Relaxed point defects in PAs2B3 (Imm2)

Each is one defect in a periodic cell, named by the atoms that it adds and removes. Nearby atoms may have rearranged, and its site needn't be the most stable one. Unless it was free, the lattice is the bulk crystal's, which may come from another functional.

One interstitial H atom (As18B27HP9, charge +1), loosely relaxed in r2SCAN:
55
Lattice="9.9684 0 0 0 9.9686 0 4.9842 4.9843 7.0515" pbc="T T T"
B 10 1.686 1.078
B 9.971 5.001 1.081
B 9.968 8.324 1.078
B 3.385 1.68 1.196
B 6.492 1.699 1.158
B 3.388 5 1.202
B 6.587 4.99 1.204
B 3.382 8.323 1.197
B 6.577 8.307 1.189
H 7.376 10.813 1.393
P 4.966 1.662 2.341
As 1.66 4.999 2.338
P 4.989 4.99 2.324
As 8.321 5.023 2.333
As 1.657 8.316 2.338
P 4.985 8.313 2.318
As 8.321 8.333 2.327
As 1.679 1.668 2.351
As 8.471 11.689 2.456
B 4.982 3.338 3.427
B 4.983 6.658 3.421
B 4.997 9.97 3.428
B 11.576 3.342 3.545
B 11.568 6.662 3.548
B 8.344 3.406 3.585
B 8.356 6.683 3.55
B 8.397 9.977 3.586
B 11.584 9.975 3.556
As 3.34 3.322 4.681
As 6.621 3.344 4.707
P 9.983 3.316 4.676
As 3.339 6.656 4.676
As 6.63 6.668 4.689
P 9.964 6.664 4.662
As 3.353 9.973 4.686
As 6.649 9.989 4.695
P 9.999 9.964 4.698
B 9.904 5.007 5.745
B 9.976 8.307 5.79
B 9.97 11.632 5.789
B 6.566 5.017 5.902
B 13.351 4.999 5.885
B 6.595 8.33 5.9
B 13.377 8.314 5.897
B 13.363 11.638 5.902
B 6.588 11.651 5.906
As 11.574 4.916 6.94
P 4.973 4.996 7.033
As 8.297 4.997 7.038
P 5.001 8.324 7.027
As 8.327 8.321 7.038
As 11.653 8.322 7.025
P 4.992 11.641 7.031
As 8.321 11.639 7.04
As 11.633 11.622 7.036

One interstitial H atom (As18B27HP9, charge -1), loosely relaxed in r2SCAN:
55
Lattice="9.9684 0 0 0 9.9686 0 4.9842 4.9843 7.0515" pbc="T T T"
As 3.303 6.623 0.047
B 9.988 1.663 1.077
B 9.982 4.99 1.081
B 9.98 8.302 1.08
B 3.405 1.659 1.211
B 6.61 1.658 1.199
B 3.401 4.982 1.238
B 6.607 5.002 1.199
B 3.394 8.304 1.223
B 6.601 8.277 1.183
P 5.014 1.651 2.333
As 8.348 1.659 2.335
P 5.018 4.974 2.336
As 8.327 4.993 2.315
As 1.667 8.314 2.349
P 5.012 8.295 2.325
As 8.326 8.292 2.32
As 1.674 1.664 2.353
As 1.678 4.981 2.351
B 5.009 3.32 3.442
B 5.003 6.641 3.434
B 5.008 9.958 3.438
B 8.39 3.358 3.523
B 8.385 6.648 3.548
B 8.387 9.927 3.52
B 11.597 3.345 3.561
B 11.584 6.653 3.555
B 11.584 9.967 3.566
P 9.993 3.373 4.631
P 9.977 9.915 4.649
As 3.354 6.644 4.692
As 6.661 6.64 4.696
P 9.984 6.647 4.68
As 3.357 9.973 4.694
As 6.667 9.961 4.701
As 3.361 13.28 4.701
As 6.673 13.284 4.699
H 8.537 11.703 4.865
B 9.589 11.635 5.52
B 9.988 4.994 5.768
B 9.99 8.303 5.779
B 6.603 4.983 5.905
B 13.371 4.984 5.907
B 6.602 8.307 5.909
B 13.37 8.313 5.908
B 6.581 11.628 5.929
B 13.363 11.63 5.927
P 5.008 4.977 7.03
P 5.006 8.304 7.031
As 11.641 8.308 7.05
P 4.989 11.621 7.028
As 11.6 11.607 7.002
As 8.342 14.942 7.042
As 11.638 14.937 7.042
As 8.342 8.306 7.051

One interstitial H atom (As18B27HP9, atomic moments summing to 0.6 μB), loosely relaxed in r2SCAN:
55
Lattice="9.9684 0 0 0 9.9686 0 4.9842 4.9843 7.0515" pbc="T T T"
As 3.338 3.323 0
As 6.632 3.321 0.007
B 9.963 1.661 1.097
B 9.958 4.979 1.099
B 9.967 8.306 1.092
B 6.582 1.632 1.197
B 3.38 1.657 1.21
B 3.374 5 1.208
B 6.58 5.019 1.189
B 3.387 8.309 1.213
B 6.595 8.311 1.206
P 4.974 5.047 2.303
P 4.992 8.303 2.332
P 4.978 11.562 2.316
As 8.308 4.98 2.354
As 11.623 4.984 2.352
As 8.323 8.303 2.351
As 11.624 8.306 2.352
As 8.316 11.626 2.356
As 11.626 11.626 2.351
H 6.246 3.372 2.583
B 5.204 3.317 3.296
B 4.977 6.663 3.438
B 4.974 9.947 3.442
B 8.388 3.322 3.588
B 11.591 3.325 3.558
B 8.367 6.647 3.566
B 11.572 6.649 3.562
B 8.37 9.969 3.566
B 11.57 9.972 3.563
P 9.995 3.316 4.686
As 3.337 6.647 4.699
As 6.637 6.644 4.703
P 9.973 6.643 4.685
As 3.335 9.96 4.7
As 6.639 9.964 4.706
P 9.973 9.96 4.687
As 3.35 13.288 4.7
As 6.68 13.282 4.767
B 9.977 4.983 5.783
B 9.967 8.306 5.792
B 9.977 11.629 5.783
B 6.588 4.997 5.928
B 13.37 4.984 5.904
B 6.582 8.309 5.918
B 13.347 8.309 5.922
B 6.586 11.62 5.938
B 13.372 11.635 5.903
P 4.99 4.982 7.045
P 4.982 8.301 7.045
P 4.987 11.619 7.049
As 8.329 11.631 7.046
As 11.643 11.644 7.028
As 8.331 14.948 7.046
As 11.638 14.939 7.035
